Relaxed crystal structures

InGaV2O6 (P-6m2), relaxed in r2SCAN+U:
{"group": "P-6m2", "cell": {"a": 3.361, "c": 11.608}, "sites": [["In", "1a", 0, 0, 0], ["Ga", "1d", "1/3", "2/3", 0.5], ["V", "2i", "2/3", "1/3", 0.265], ["O", "1e", "2/3", "1/3", 0], ["O", "1f", "2/3", "1/3", 0.5], ["O", "2g", 0, 0, 0.188], ["O", "2h", "1/3", "2/3", 0.3363]]}

InGaV2O6 (Pna21), relaxed in r2SCAN+U:
{"group": "Pna2_1", "cell": {"a": 5.273, "b": 8.896, "c": 9.619}, "sites": [["In", "4a", 0.1703, 0.1472, 0.575], ["V", "4a", 0.6772, 0.018, 0.7918], ["Ga", "4a", 0.181, 0.1578, -0.0148], ["V", "4a", 0.8061, 0.1662, 0.2905], ["O", "4a", 0.9651, 0.3262, 0.4106], ["O", "4a", 0.4998, 0.4932, 0.4148], ["O", "4a", 0.6451, 0.0095, 0.1974], ["O", "4a", 0.1506, 0.1602, 0.1809], ["O", "4a", 0.8129, 0.159, 0.6685], ["O", "4a", 0.5132, 0.169, 0.9293]]}

InGaV2O6 (Ibca), relaxed in r2SCAN+U:
{"group": "Ibca", "cell": {"a": 9.606, "b": 9.556, "c": 9.555}, "sites": [["Ga", "8b", 0.25, 0.25, 0.25], ["In", "8c", 0.4688, 0, 0.25], ["V", "8d", 0.25, 0.4622, 0], ["V", "8e", 0, 0.25, 0.4688], ["O", "16f", 0.385, 0.1655, 0.3835], ["O", "16f", 0.3715, 0.3844, 0.1528], ["O", "16f", 0.1532, 0.3808, 0.3965]]}

InGaV2O6 (Pnma), relaxed in r2SCAN+U:
{"group": "Pbnm", "cell": {"a": 4.965, "b": 10.626, "c": 8.631}, "sites": [["V", "8d", 1.0076, 0.6231, 0.4354], ["In", "4c", 0.9929, 0.9077, 0.25], ["Ga", "4c", 0.4501, 0.7201, 0.25], ["O", "4c", 0.8115, 0.7119, 0.25], ["O", "4c", 0.2507, 0.5706, 0.25], ["O", "8d", 0.2591, 0.7935, 0.0869], ["O", "8d", 0.7173, 0.9644, 0.0785]]}

InGaV2O6 (C2/m), relaxed in r2SCAN+U:
{"group": "C2/m", "cell": {"a": 10.428, "b": 5.945, "c": 14.712, "beta": 90.33}, "sites": [["In", "2a", 0, 0, 0], ["In", "2d", 0, 0.5, 0.5], ["In", "4i", 0.6705, 0, 0.3111], ["Ga", "4i", 0.6679, 0, 0.0459], ["Ga", "4i", 0.0018, 0, 0.3723], ["V", "4i", 0.1738, 0, 0.1731], ["V", "8j", 0.9144, 0.2615, 0.1727], ["V", "4f", 0.25, 0.25, 0.5], ["O", "4i", 0.3327, 0, 0.0824], ["O", "4i", 0.8392, 0, 0.0889], ["O", "8j", 0.5809, 0.2566, 0.0899], ["O", "4i", 0.001, 0, 0.2457], ["O", "4i", 0.4959, 0, 0.2366], ["O", "8j", 0.7558, 0.7406, 0.2344], ["O", "4i", 0.3238, 0, 0.4369], ["O", "4i", 0.8315, 0, 0.4166], ["O", "8j", 0.5919, 0.2469, 0.4112]]}

InGaV2O6 (P-1), relaxed in r2SCAN+U:
{"group": "P-1", "cell": {"a": 9.199, "b": 5.889, "c": 5.302, "alpha": 107.54, "beta": 90.49, "gamma": 59.05}, "sites": [["In", "2i", 0.3095, 0.0469, 0.0318], ["Ga", "2i", 0.8732, 0.3569, 0.1277], ["V", "1h", 0.5, 0.5, 0.5], ["V", "1f", 0.5, 0, 0.5], ["V", "2i", 0.1427, 0.0239, 0.5109], ["O", "2i", 0.0735, 0.2377, 0.2679], ["O", "2i", 0.4477, 0.2195, 0.2551], ["O", "2i", 0.7419, 0.247, 0.2663], ["O", "2i", 0.0739, 0.7743, 0.2452], ["O", "2i", 0.396, 0.7888, 0.3098], ["O", "2i", 0.7508, 0.7471, 0.2599]]}

InGaV2O6 (P21), relaxed in r2SCAN+U:
{"group": "P2_1", "cell": {"a": 8.88, "b": 9.618, "c": 5.29, "beta": 89.81}, "sites": [["In", "2a", 0.1505, 0.584, 0.1706], ["In", "2a", 0.472, 0.8058, 0.1625], ["V", "2a", 0.3379, 0.5792, 0.6636], ["V", "2a", 0.0237, 0.8026, 0.6716], ["V", "2a", 0.162, 0.306, 0.8112], ["V", "2a", 0.3377, 0.3029, 0.3159], ["Ga", "2a", 0.1531, 0.0043, 0.1743], ["Ga", "2a", 0.3423, 0.0021, 0.6645], ["O", "2a", 0.323, 0.4292, 0.9695], ["O", "2a", 0.1731, 0.4242, 0.4735], ["O", "2a", 0.4869, 0.4369, 0.5042], ["O", "2a", 0.0059, 0.4284, 0.0068], ["O", "2a", 0.0072, 0.2099, 0.6515], ["O", "2a", 0.5008, 0.2007, 0.1844], ["O", "2a", 0.1579, 0.198, 0.1568], ["O", "2a", 0.3333, 0.196, 0.6553], ["O", "2a", 0.1683, 0.6791, 0.8089], ["O", "2a", 0.3322, 0.6717, 0.3542], ["O", "2a", 0.1716, 0.9408, 0.4988], ["O", "2a", 0.3221, 0.9495, 0.9954]]}

InGaV2O6 (C2/m), relaxed in r2SCAN+U:
{"group": "C2/m", "cell": {"a": 10.451, "b": 6.052, "c": 14.673, "beta": 89.64}, "sites": [["Ga", "2a", 0, 0, 0], ["Ga", "2d", 0, 0.5, 0.5], ["In", "4i", 0.6643, 0, 0.2983], ["In", "4i", 0.6667, 0, 0.0466], ["Ga", "4i", -0.0008, 0, 0.3896], ["V", "4i", 0.1648, 0, 0.1746], ["V", "8j", 0.9149, 0.2518, 0.1748], ["V", "4f", 0.25, 0.25, 0.5], ["O", "4i", 0.3321, 0, 0.094], ["O", "4i", 0.8563, 0, 0.087], ["O", "8j", 0.5714, 0.2844, 0.0859], ["O", "4i", -0.0034, 0, 0.2546], ["O", "4i", 0.4965, 0, 0.2274], ["O", "8j", 0.7487, 0.7458, 0.2285], ["O", "4i", 0.6606, 0, 0.4328], ["O", "4i", 0.1696, 0, 0.4263], ["O", "8j", 0.9146, 0.2557, 0.4265]]}

InGaV2O6 (P-3m1), relaxed in r2SCAN+U:
{"group": "P-3m1", "cell": {"a": 6.001, "c": 14.554}, "sites": [["Ga", "1a", 0, 0, 0], ["Ga", "3f", 0.5, 0, 0.5], ["In", "2d", "2/3", "1/3", 0.0497], ["In", "2c", 0, 0, 0.3782], ["V", "6i", 0.1722, 0.8278, 0.1761], ["V", "2d", "2/3", "1/3", 0.3126], ["O", "2d", "1/3", "2/3", 0.0932], ["O", "6i", 0.8563, 0.1437, 0.0875], ["O", "2c", 0, 0, 0.2407], ["O", "6i", 0.5057, 0.4943, 0.2363], ["O", "2d", "1/3", "2/3", 0.4379], ["O", "6i", 0.8129, 0.1871, 0.4171]]}

InGaV2O6 (Cm), relaxed in r2SCAN+U:
{"group": "Cm", "cell": {"a": 10.445, "b": 5.985, "c": 14.584, "beta": 89.73}, "sites": [["Ga", "2a", 0, 0, 0], ["V", "2a", 0.501, 0, 0.4989], ["In", "2a", 0.666, 0, 0.3117], ["In", "2a", 0.3343, 0, 0.6853], ["In", "2a", 0.6664, 0, 0.0502], ["In", "2a", 0.3319, 0, 0.9506], ["Ga", "2a", 0.0012, 0, 0.3761], ["Ga", "2a", 0.0013, 0, 0.6215], ["Ga", "2a", 0.1647, 0, 0.1745], ["V", "2a", 0.8304, 0, 0.8249], ["V", "4b", 0.9111, 0.2578, 0.1745], ["V", "4b", 0.0858, 0.2565, 0.8245], ["V", "4b", 0.2512, 0.2501, 0.4984], ["O", "2a", 0.3249, 0, 0.0928], ["O", "2a", 0.6673, 0, 0.9078], ["O", "2a", 0.8557, 0, 0.0861], ["O", "2a", 0.1432, 0, 0.9127], ["O", "4b", 0.5701, 0.285, 0.0878], ["O", "4b", 0.429, 0.2837, 0.9126], ["O", "2a", 0.0024, 0, 0.2482], ["O", "2a", 0.0005, 0, 0.7483], ["O", "2a", 0.4971, 0, 0.2328], ["O", "2a", 0.5021, 0, 0.7653], ["O", "4b", 0.7485, 0.7453, 0.2317], ["O", "4b", 0.2502, 0.7486, 0.7673], ["O", "2a", 0.3354, 0, 0.4388], ["O", "2a", 0.6673, 0, 0.5584], ["O", "2a", 0.8291, 0, 0.4146], ["O", "2a", 0.1733, 0, 0.5819], ["O", "4b", 0.5869, 0.2423, 0.4157], ["O", "4b", 0.4149, 0.2423, 0.5818]]}

GaVO3 (Pna21), relaxed in r2SCAN+U:
{"group": "Pna2_1", "cell": {"a": 5.102, "b": 8.742, "c": 9.341}, "sites": [["V", "4a", 0.1801, 0.1622, 0.57], ["Ga", "4a", 0.6751, 0.0322, 0.7881], ["Ga", "4a", 0.18, 0.1511, -0.0135], ["V", "4a", 0.8149, 0.1602, 0.2944], ["O", "4a", 0.9802, 0.3221, 0.4235], ["O", "4a", 0.5231, 0.4907, 0.42], ["O", "4a", 0.6541, -0.0036, 0.1976], ["O", "4a", 0.1684, 0.1561, 0.1858], ["O", "4a", 0.8518, 0.1687, 0.6674], ["O", "4a", 0.5218, 0.1682, 0.9297]]}

GaVO3 (C2/m), relaxed in r2SCAN+U:
{"group": "C2/m", "cell": {"a": 10.134, "b": 5.81, "c": 14.253, "beta": 89.41}, "sites": [["Ga", "2a", 0, 0, 0], ["Ga", "2d", 0, 0.5, 0.5], ["Ga", "4i", 0.663, 0, 0.3129], ["Ga", "4i", 0.6675, 0, 0.0451], ["Ga", "4i", -0.0012, 0, 0.3758], ["V", "4i", 0.1678, 0, 0.1755], ["V", "8j", 0.9112, 0.2623, 0.176], ["V", "4f", 0.25, 0.25, 0.5], ["O", "4i", 0.33, 0, 0.0855], ["O", "4i", 0.8449, 0, 0.0851], ["O", "8j", 0.5757, 0.2662, 0.0845], ["O", "4i", -0.0054, 0, 0.2478], ["O", "4i", 0.5016, 0, 0.2415], ["O", "8j", 0.7447, 0.7548, 0.2398], ["O", "4i", 0.3382, 0, 0.4372], ["O", "4i", 0.8208, 0, 0.4123], ["O", "8j", 0.587, 0.2346, 0.4123]]}

InGaV2O6 (C2/m), relaxed in HSE06:
{"group": "C2/m", "cell": {"a": 10.414, "b": 5.964, "c": 14.617, "beta": 89.62}, "sites": [["Ga", "2a", 0, 0, 0], ["Ga", "2d", 0, 0.5, 0.5], ["In", "4i", 0.663, 0, 0.3136], ["In", "4i", 0.6666, 0, 0.0489], ["Ga", "4i", -0.0011, 0, 0.3772], ["V", "4i", 0.1683, 0, 0.1748], ["V", "8j", 0.9124, 0.2562, 0.1749], ["V", "4f", 0.25, 0.25, 0.5], ["O", "4i", 0.3314, 0, 0.0925], ["O", "4i", 0.8552, 0, 0.0866], ["O", "8j", 0.5702, 0.2836, 0.0873], ["O", "4i", -0.0022, 0, 0.2505], ["O", "4i", 0.4958, 0, 0.2334], ["O", "8j", 0.7484, 0.7482, 0.2323], ["O", "4i", 0.3376, 0, 0.4433], ["O", "4i", 0.8264, 0, 0.4176], ["O", "8j", 0.585, 0.242, 0.4171]]}

InGaV2O6 (Pna21), relaxed in HSE06:
{"group": "Pna2_1", "cell": {"a": 5.288, "b": 8.809, "c": 9.623}, "sites": [["V", "4a", 0.1786, 0.1616, 0.57], ["In", "4a", 0.6528, 0.0363, 0.794], ["Ga", "4a", 0.1545, 0.1522, 0.0017], ["V", "4a", 0.8301, 0.1612, 0.3004], ["O", "4a", 0.9954, 0.3195, 0.4222], ["O", "4a", 0.5178, 0.4876, 0.4289], ["O", "4a", 0.6946, 0.0008, 0.192], ["O", "4a", 0.1679, 0.1641, 0.1936], ["O", "4a", 0.8422, 0.1796, 0.6608], ["O", "4a", 0.478, 0.1801, 0.9408]]}

InGaV2O6 (P2/c), relaxed in r2SCAN+U:
{"group": "P2/c", "cell": {"a": 14.633, "b": 6.026, "c": 10.353, "beta": 90.28}, "sites": [["Ga", "2d", 0.5, 0, 0], ["V", "2b", 0.5, 0.5, 0], ["V", "2f", 0.5, 0.7477, 0.25], ["Ga", "2e", 0, 0.2498, 0.25], ["In", "4g", 0.3144, 0.7521, 0.4182], ["In", "4g", 0.0488, 0.751, 0.4156], ["Ga", "4g", 0.3776, 0.7529, 0.7508], ["V", "4g", 0.1754, 0.7474, 0.9242], ["V", "4g", 0.1752, 0.0055, 0.6656], ["V", "4g", 0.1751, 0.4977, 0.6667], ["O", "4g", 0.0927, 0.7485, 0.0861], ["O", "4g", 0.087, 0.7512, 0.6065], ["O", "4g", 0.0877, 0.0371, 0.3233], ["O", "4g", 0.0869, 0.4643, 0.3235], ["O", "4g", 0.2513, 0.752, 0.753], ["O", "4g", 0.2316, 0.7486, 0.2502], ["O", "4g", 0.2342, 0.5009, 0.5028], ["O", "4g", 0.2339, 0.0031, 0.5021], ["O", "4g", 0.4423, 0.7545, 0.0806], ["O", "4g", 0.4177, 0.7546, 0.5789], ["O", "4g", 0.4175, 0.9902, 0.3368], ["O", "4g", 0.4174, 0.5064, 0.3368]]}
